Relaxed crystal structures

Al2Sn2O7 (Fd-3m), relaxed in r2SCAN:
{"group": "Fd-3m", "origin": 2, "cell": {"a": 9.577}, "sites": [["Sn", "16c", 0, 0, 0], ["Al", "16d", 0.5, 0.5, 0.5], ["O", "8a", 0.125, 0.125, 0.125], ["O", "48f", 0.4098, 0.125, 0.125]]}

Sn2Ta2O7 (P1), no spin, relaxed in r2SCAN:
{"group": "P1", "cell": {"a": 7.525, "b": 7.681, "c": 7.537, "alpha": 59.71, "beta": 60.02, "gamma": 59.62}, "sites": [["Sn", "1a", 0.95, 0.05, 0], ["Sn", "1a", 0.4939, 0.0204, -0.0171], ["Sn", "1a", 0.0415, 0.5221, -0.0045], ["Sn", "1a", -0.0025, 1.0423, 0.4962], ["Ta", "1a", 0.4995, 0.5013, 0.5031], ["Ta", "1a", 0.0005, 0.4948, 0.5063], ["Ta", "1a", 0.4994, -0.007, 0.5096], ["Ta", "1a", 0.5024, 0.4956, 0.0073], ["O", "1a", 0.1459, 0.2075, 0.1368], ["O", "1a", 0.8136, 1.0417, 0.8343], ["O", "1a", 0.813, 0.4118, 0.4499], ["O", "1a", 0.4409, 0.7895, 0.4487], ["O", "1a", 0.4253, 0.429, 0.8244], ["O", "1a", 0.4497, 0.7836, 0.8119], ["O", "1a", 0.818, 0.4127, 0.8243], ["O", "1a", 0.8054, 0.7811, 0.4479], ["O", "1a", 0.1949, 0.5265, 0.5711], ["O", "1a", 0.5505, 0.1648, 0.5846], ["O", "1a", 0.5562, 0.5331, 0.2066], ["O", "1a", 0.5793, 0.1685, 0.1954], ["O", "1a", 0.1908, 0.5371, 0.1957], ["O", "1a", 0.1872, 0.1652, 0.5585]]}

Sn2Ta2O7 (Fd-3m), relaxed in HSEsol:
{"group": "Fd-3m", "origin": 2, "cell": {"a": 10.548}, "sites": [["Sn", "16c", 0, 0, 0], ["Ta", "16d", 0.5, 0.5, 0.5], ["O", "8a", 0.125, 0.125, 0.125], ["O", "48f", 0.4374, 0.125, 0.125]]}
